Relaxed structures from a DFT study of Bi on Si's site next to interstitial Cl in Si (Fd-3m)

They can include metastable forms, forms that only their symmetry keeps from distorting, and reference structures, such as a clean host or a free molecule. Many lattices were held, and may come from another functional. Learned potentials proposed many of the starting structures, and made any amorphous part.

A supercell with the defect (1 Bi, 1 Cl and 63 Si atoms), relaxed in r2SCAN:
65
Lattice="10.8884 0 0 0 0 10.8885 0 -10.8885 0" pbc="T T T"
Si 0.755 -10.182 0.699
Si 6.095 -10.199 0.711
Si 3.404 -7.481 0.692
Si 8.835 -7.469 0.685
Si 0.646 -4.805 0.738
Si 6.17 -4.757 0.68
Si 3.45 -2.025 0.734
Si 8.753 -2.026 0.833
Si 10.198 -8.876 2.004
Si 4.79 -3.414 2.036
Si 4.74 -8.839 2.064
Si 2.026 -6.155 2.063
Si 7.497 -6.107 2.056
Si 10.203 -3.393 2.075
Si 2.057 -0.689 2.066
Si 7.418 -0.662 2.12
Si 3.394 -10.208 3.425
Si 8.845 -10.211 3.417
Si 0.672 -7.563 3.36
Si 6.128 -7.483 3.408
Si 3.416 -4.783 3.382
Si 8.836 -4.766 3.422
Si 0.691 -2.05 3.417
Si 6.109 -2.068 3.398
Si 10.175 -6.241 4.661
Si 2.078 -3.41 4.738
Si 4.83 -0.663 4.701
Si 2.021 -8.852 4.771
Si 7.493 -8.842 4.771
Si 4.767 -6.128 4.769
Si 7.461 -3.39 4.755
Si 10.214 -0.689 4.767
Si 0.697 -4.947 5.93
Si 3.529 -2.017 6.025
Si 0.655 -10.195 6.134
Si 6.139 -10.217 6.12
Si 3.398 -7.502 6.122
Si 8.841 -7.504 6.143
Si 6.136 -4.774 6.132
Si 8.795 -2.026 6.086
Si 9.991 -3.725 7.108
Si 2.258 -0.502 7.292
Si 4.778 -8.843 7.463
Si 10.198 -8.843 7.527
Si 2.07 -6.121 7.481
Si 7.48 -6.134 7.499
Si 4.798 -3.402 7.497
Si 7.492 -0.648 7.513
Bi 1.469 -2.87 8.066
Si 0.694 -7.472 8.838
Si 6.078 -7.461 8.82
Si 8.839 -4.785 8.845
Si 3.446 -10.182 8.856
Si 8.683 -10.025 8.915
Si 3.501 -4.84 8.904
Si 6.147 -2.036 8.857
Cl 10.236 -1.525 8.947
Si 2.066 -8.82 10.185
Si 7.356 -8.729 10.248
Si 10.215 -6.126 10.2
Si 7.522 -3.369 10.217
Si 4.779 -0.682 10.212
Si 4.831 -6.152 10.253
Si 2.22 -3.577 10.444
Si 9.827 -0.291 10.605

A supercell with the defect (1 Bi, 1 Cl and 215 Si atoms), relaxed in PBEsol:
217
Lattice="16.3327 0 0 0 0 16.3327 0 -16.3327 0" pbc="T T T"
Si 6.129 -15.654 0.682
Si 0.728 -15.597 0.734
Si 11.526 -15.63 0.706
Si 3.407 -12.928 0.679
Si 8.828 -12.917 0.689
Si 14.271 -12.904 0.695
Si 0.681 -10.204 0.684
Si 6.12 -10.204 0.682
Si 11.565 -10.199 0.685
Si 3.399 -7.495 0.696
Si 8.854 -7.482 0.682
Si 14.294 -7.482 0.678
Si 0.653 -4.796 0.729
Si 6.15 -4.77 0.701
Si 11.584 -4.75 0.671
Si 3.456 -2.027 0.731
Si 8.845 -2.041 0.687
Si 14.151 -2.009 0.849
Si 4.762 -14.294 2.04
Si 2.039 -11.572 2.041
Si 7.472 -11.561 2.05
Si 4.758 -8.854 2.05
Si 10.208 -8.841 2.045
Si 15.651 -8.844 2.044
Si 12.932 -6.118 2.036
Si 10.207 -3.404 2.041
Si 7.485 -0.681 2.048
Si 10.175 -14.274 2.062
Si 15.636 -14.27 2.061
Si 12.92 -11.55 2.06
Si 2.031 -6.142 2.069
Si 7.5 -6.13 2.054
Si 4.794 -3.406 2.07
Si 15.643 -3.377 2.06
Si 2.045 -0.691 2.063
Si 12.812 -0.649 2.157
Si 3.406 -15.653 3.409
Si 8.827 -15.646 3.418
Si 14.276 -15.643 3.424
Si 0.672 -12.923 3.411
Si 6.116 -12.929 3.406
Si 11.559 -12.924 3.41
Si 3.401 -10.216 3.407
Si 8.845 -10.205 3.404
Si 14.286 -10.196 3.412
Si 0.679 -7.504 3.424
Si 6.126 -7.491 3.401
Si 11.57 -7.481 3.4
Si 3.403 -4.766 3.405
Si 8.857 -4.771 3.405
Si 14.285 -4.761 3.406
Si 0.678 -2.039 3.425
Si 6.146 -2.048 3.422
Si 11.498 -2.049 3.468
Si 2.037 -14.291 4.763
Si 7.471 -14.284 4.773
Si 12.921 -14.277 4.777
Si 4.761 -11.569 4.767
Si 10.203 -11.564 4.77
Si 15.643 -11.576 4.757
Si 2.045 -8.86 4.77
Si 7.486 -8.846 4.766
Si 12.926 -8.837 4.767
Si 4.769 -6.129 4.759
Si 10.213 -6.125 4.764
Si 15.65 -6.125 4.766
Si 2.046 -3.406 4.77
Si 7.503 -3.407 4.766
Si 12.923 -3.4 4.772
Si 4.771 -0.684 4.766
Si 10.173 -0.668 4.796
Si 15.644 -0.675 4.775
Si 0.68 -15.652 6.13
Si 6.119 -15.653 6.131
Si 11.566 -15.651 6.131
Si 3.398 -12.929 6.121
Si 8.844 -12.93 6.129
Si 14.287 -12.926 6.134
Si 0.684 -10.239 6.1
Si 6.126 -10.211 6.125
Si 11.568 -10.205 6.127
Si 3.41 -7.493 6.118
Si 8.85 -7.487 6.124
Si 14.287 -7.486 6.127
Si 0.681 -4.769 6.127
Si 6.136 -4.773 6.115
Si 11.567 -4.769 6.125
Si 3.409 -2.044 6.126
Si 8.843 -2.046 6.127
Si 14.287 -2.044 6.132
Si 15.645 -8.899 7.436
Si 4.755 -14.285 7.481
Si 10.209 -14.288 7.489
Si 15.65 -14.291 7.489
Si 2.043 -11.569 7.481
Si 7.485 -11.568 7.488
Si 12.927 -11.566 7.491
Si 4.768 -8.849 7.485
Si 10.21 -8.845 7.486
Si 2.048 -6.137 7.474
Si 7.492 -6.127 7.485
Si 12.925 -6.122 7.483
Si 4.781 -3.409 7.47
Si 10.199 -3.405 7.473
Si 15.652 -3.408 7.486
Si 2.046 -0.682 7.485
Si 7.512 -0.673 7.463
Si 12.927 -0.68 7.489
Si 8.852 -15.653 8.847
Si 3.398 -15.645 8.841
Si 0.679 -12.921 8.837
Si 6.122 -12.933 8.843
Si 11.572 -12.933 8.849
Si 3.409 -10.216 8.843
Si 8.85 -10.209 8.846
Si 0.69 -7.569 8.765
Si 6.13 -7.489 8.844
Si 11.572 -7.486 8.847
Si 3.42 -4.776 8.827
Si 8.855 -4.77 8.845
Si 14.279 -4.764 8.84
Si 0.691 -2.053 8.841
Si 6.184 -2.053 8.791
Si 11.547 -2.045 8.824
Si 14.292 -15.657 8.852
Si 14.29 -10.213 8.851
Si 15.619 -6.254 10.074
Si 4.874 -0.647 10.1
Si 2.029 -14.277 10.203
Si 7.495 -14.282 10.2
Si 12.931 -14.296 10.213
Si 4.766 -11.575 10.206
Si 10.213 -11.569 10.205
Si 15.651 -11.575 10.213
Si 2.046 -8.858 10.197
Si 7.49 -8.847 10.205
Si 12.928 -8.849 10.208
Si 4.772 -6.129 10.205
Si 10.216 -6.125 10.208
Si 2.069 -3.411 10.186
Si 7.501 -3.405 10.202
Si 12.903 -3.392 10.187
Si 10.212 -0.681 10.206
Si 15.66 -0.693 10.202
Si 0.694 -4.956 11.373
Si 3.551 -2.009 11.431
Si 14.246 -2.027 11.533
Si 11.57 -15.655 11.575
Si 0.652 -15.622 11.56
Si 6.147 -15.644 11.562
Si 3.402 -12.933 11.571
Si 8.849 -12.925 11.559
Si 14.285 -12.938 11.581
Si 0.682 -10.21 11.565
Si 6.13 -10.215 11.562
Si 11.568 -10.207 11.564
Si 3.416 -7.503 11.561
Si 8.852 -7.488 11.565
Si 14.285 -7.496 11.568
Si 6.141 -4.772 11.564
Si 11.575 -4.764 11.571
Si 8.854 -2.043 11.568
Si 15.436 -3.736 12.574
Si 2.28 -0.483 12.705
Si 4.794 -14.269 12.926
Si 10.197 -14.286 12.923
Si 2.046 -11.564 12.929
Si 7.497 -11.561 12.923
Si 12.923 -11.56 12.931
Si 4.778 -8.858 12.926
Si 10.203 -8.853 12.925
Si 15.655 -8.848 12.924
Si 2.069 -6.137 12.924
Si 7.498 -6.129 12.929
Si 12.915 -6.141 12.94
Si 4.78 -3.41 12.925
Si 10.215 -3.401 12.931
Si 7.495 -0.68 12.925
Si 15.635 -14.285 12.973
Si 12.932 -0.654 12.963
Bi 1.511 -2.88 13.475
Si 3.452 -15.615 14.303
Si 8.843 -15.647 14.292
Si 0.675 -12.91 14.296
Si 6.146 -12.914 14.287
Si 11.476 -12.846 14.277
Si 3.408 -10.208 14.291
Si 8.834 -10.193 14.286
Si 14.288 -10.202 14.291
Si 0.695 -7.493 14.28
Si 6.173 -7.531 14.285
Si 11.554 -7.501 14.289
Si 3.542 -4.893 14.339
Si 8.853 -4.764 14.292
Si 14.27 -4.792 14.296
Si 6.142 -2.052 14.285
Si 11.563 -2.029 14.299
Si 14.105 -15.453 14.351
Cl 15.695 -1.581 14.471
Si 2.047 -14.272 15.636
Si 4.771 -11.568 15.648
Si 15.665 -6.133 15.64
Si 4.784 -0.689 15.647
Si 7.485 -14.286 15.653
Si 12.774 -14.141 15.697
Si 15.644 -11.558 15.66
Si 10.16 -11.522 15.666
Si 7.504 -8.859 15.659
Si 2.048 -8.848 15.653
Si 12.928 -8.843 15.653
Si 4.872 -6.222 15.701
Si 10.216 -6.121 15.652
Si 7.494 -3.407 15.657
Si 12.947 -3.365 15.658
Si 10.199 -0.672 15.66
Si 2.265 -3.618 15.876
Si 15.222 -0.258 16.07

A supercell with the defect (1 Bi, 1 Cl and 215 Si atoms), relaxed in RPBE:
217
Lattice="16.3327 0 0 0 0 16.3327 0 -16.3327 0" pbc="T T T"
Si 6.128 -15.654 0.681
Si 0.722 -15.592 0.741
Si 11.523 -15.628 0.707
Si 3.405 -12.928 0.679
Si 8.827 -12.915 0.688
Si 14.272 -12.902 0.696
Si 0.68 -10.203 0.683
Si 6.119 -10.204 0.682
Si 11.564 -10.198 0.685
Si 3.398 -7.495 0.696
Si 8.853 -7.484 0.681
Si 14.295 -7.481 0.676
Si 0.653 -4.787 0.722
Si 6.149 -4.77 0.7
Si 11.579 -4.752 0.674
Si 3.453 -2.027 0.727
Si 8.844 -2.041 0.687
Si 14.131 -1.998 0.864
Si 4.762 -14.293 2.039
Si 2.038 -11.57 2.04
Si 7.471 -11.56 2.049
Si 4.757 -8.853 2.05
Si 10.208 -8.841 2.045
Si 15.651 -8.843 2.043
Si 12.933 -6.118 2.036
Si 10.204 -3.404 2.043
Si 7.485 -0.68 2.048
Si 10.174 -14.271 2.062
Si 15.634 -14.263 2.069
Si 12.919 -11.55 2.06
Si 2.029 -6.137 2.064
Si 7.499 -6.13 2.053
Si 4.793 -3.404 2.068
Si 15.64 -3.37 2.056
Si 2.043 -0.691 2.06
Si 12.797 -0.642 2.171
Si 3.406 -15.653 3.407
Si 8.826 -15.646 3.418
Si 14.272 -15.639 3.429
Si 0.673 -12.918 3.415
Si 6.115 -12.928 3.405
Si 11.558 -12.922 3.411
Si 3.4 -10.215 3.405
Si 8.844 -10.204 3.404
Si 14.286 -10.196 3.411
Si 0.679 -7.501 3.42
Si 6.125 -7.49 3.401
Si 11.571 -7.481 3.4
Si 3.402 -4.764 3.402
Si 8.855 -4.771 3.406
Si 14.286 -4.758 3.403
Si 0.676 -2.038 3.424
Si 6.145 -2.047 3.422
Si 11.49 -2.05 3.476
Si 2.038 -14.291 4.762
Si 7.471 -14.283 4.772
Si 12.918 -14.274 4.781
Si 4.76 -11.568 4.765
Si 10.201 -11.562 4.77
Si 15.642 -11.572 4.76
Si 2.044 -8.858 4.767
Si 7.485 -8.845 4.765
Si 12.925 -8.837 4.766
Si 4.767 -6.128 4.757
Si 10.213 -6.125 4.764
Si 15.65 -6.123 4.763
Si 2.045 -3.405 4.769
Si 7.501 -3.407 4.767
Si 12.923 -3.4 4.772
Si 4.77 -0.683 4.765
Si 10.168 -0.668 4.802
Si 15.643 -0.674 4.775
Si 0.679 -15.65 6.13
Si 6.119 -15.651 6.13
Si 11.564 -15.65 6.134
Si 3.399 -12.928 6.119
Si 8.843 -12.929 6.129
Si 14.285 -12.923 6.136
Si 0.683 -10.235 6.1
Si 6.126 -10.21 6.123
Si 11.568 -10.205 6.127
Si 3.41 -7.493 6.117
Si 8.85 -7.486 6.123
Si 14.287 -7.484 6.124
Si 0.681 -4.768 6.125
Si 6.134 -4.772 6.114
Si 11.566 -4.769 6.125
Si 3.408 -2.043 6.125
Si 8.839 -2.047 6.131
Si 14.286 -2.043 6.132
Si 15.644 -8.896 7.436
Si 4.757 -14.283 7.479
Si 10.208 -14.287 7.49
Si 15.65 -14.289 7.488
Si 2.043 -11.567 7.477
Si 7.485 -11.567 7.487
Si 12.925 -11.565 7.493
Si 4.768 -8.849 7.484
Si 10.209 -8.844 7.486
Si 2.047 -6.137 7.472
Si 7.491 -6.127 7.484
Si 12.924 -6.123 7.482
Si 4.781 -3.408 7.469
Si 10.2 -3.405 7.474
Si 15.652 -3.407 7.485
Si 2.046 -0.681 7.483
Si 7.509 -0.672 7.465
Si 12.927 -0.679 7.489
Si 8.852 -15.653 8.849
Si 3.399 -15.641 8.838
Si 0.68 -12.918 8.834
Si 6.123 -12.932 8.843
Si 3.409 -10.216 8.841
Si 8.85 -10.209 8.846
Si 14.29 -10.212 8.849
Si 0.689 -7.567 8.766
Si 6.131 -7.49 8.843
Si 11.572 -7.486 8.847
Si 3.421 -4.777 8.824
Si 8.855 -4.77 8.844
Si 14.279 -4.765 8.837
Si 0.692 -2.053 8.84
Si 6.183 -2.052 8.792
Si 11.548 -2.045 8.826
Si 14.293 -15.656 8.851
Si 11.571 -12.933 8.851
Si 15.617 -6.254 10.074
Si 4.875 -0.641 10.098
Si 2.03 -14.273 10.199
Si 7.496 -14.281 10.2
Si 12.932 -14.296 10.213
Si 4.766 -11.575 10.205
Si 10.212 -11.568 10.205
Si 15.651 -11.573 10.211
Si 2.046 -8.859 10.195
Si 12.927 -8.85 10.207
Si 7.491 -8.848 10.205
Si 4.774 -6.13 10.203
Si 10.215 -6.125 10.207
Si 2.072 -3.412 10.182
Si 7.501 -3.405 10.2
Si 12.904 -3.392 10.186
Si 10.213 -0.681 10.208
Si 15.661 -0.693 10.201
Si 0.694 -4.959 11.371
Si 3.555 -2.003 11.426
Si 14.252 -2.031 11.533
Si 11.574 -15.657 11.578
Si 0.653 -15.617 11.553
Si 6.147 -15.641 11.562
Si 3.402 -12.932 11.57
Si 8.851 -12.927 11.561
Si 14.286 -12.934 11.578
Si 0.682 -10.209 11.565
Si 6.132 -10.217 11.561
Si 11.567 -10.207 11.564
Si 3.419 -7.507 11.558
Si 8.853 -7.488 11.563
Si 14.284 -7.497 11.567
Si 6.143 -4.773 11.561
Si 11.574 -4.764 11.57
Si 8.854 -2.043 11.568
Si 15.442 -3.736 12.579
Si 2.279 -0.475 12.702
Si 4.794 -14.268 12.927
Si 10.201 -14.287 12.925
Si 2.046 -11.564 12.928
Si 7.498 -11.564 12.923
Si 12.923 -11.56 12.931
Si 4.779 -8.86 12.925
Si 10.203 -8.854 12.925
Si 15.655 -8.848 12.925
Si 2.073 -6.142 12.92
Si 7.5 -6.131 12.928
Si 12.911 -6.144 12.939
Si 4.784 -3.412 12.921
Si 10.215 -3.401 12.932
Si 7.494 -0.679 12.925
Si 15.637 -14.282 12.968
Si 12.936 -0.661 12.965
Bi 1.531 -2.885 13.454
Si 3.451 -15.614 14.303
Si 8.843 -15.647 14.292
Si 14.118 -15.462 14.347
Si 0.676 -12.91 14.296
Si 6.144 -12.913 14.287
Si 11.485 -12.853 14.281
Si 3.408 -10.207 14.29
Si 8.838 -10.198 14.285
Si 14.288 -10.202 14.29
Si 0.695 -7.491 14.279
Si 6.177 -7.535 14.283
Si 11.553 -7.502 14.29
Si 3.552 -4.902 14.337
Si 8.853 -4.765 14.291
Si 14.264 -4.793 14.294
Si 6.142 -2.052 14.283
Si 11.562 -2.03 14.301
Cl 15.716 -1.66 14.571
Si 2.043 -14.274 15.638
Si 4.769 -11.567 15.649
Si 15.664 -6.13 15.638
Si 4.783 -0.689 15.645
Si 7.485 -14.285 15.653
Si 12.786 -14.151 15.695
Si 15.644 -11.558 15.659
Si 10.166 -11.527 15.665
Si 7.507 -8.864 15.658
Si 2.047 -8.847 15.652
Si 12.928 -8.843 15.653
Si 4.875 -6.228 15.701
Si 10.214 -6.122 15.652
Si 7.494 -3.407 15.656
Si 12.941 -3.367 15.663
Si 10.198 -0.672 15.66
Si 2.274 -3.623 15.868
Si 15.217 -0.256 16.081
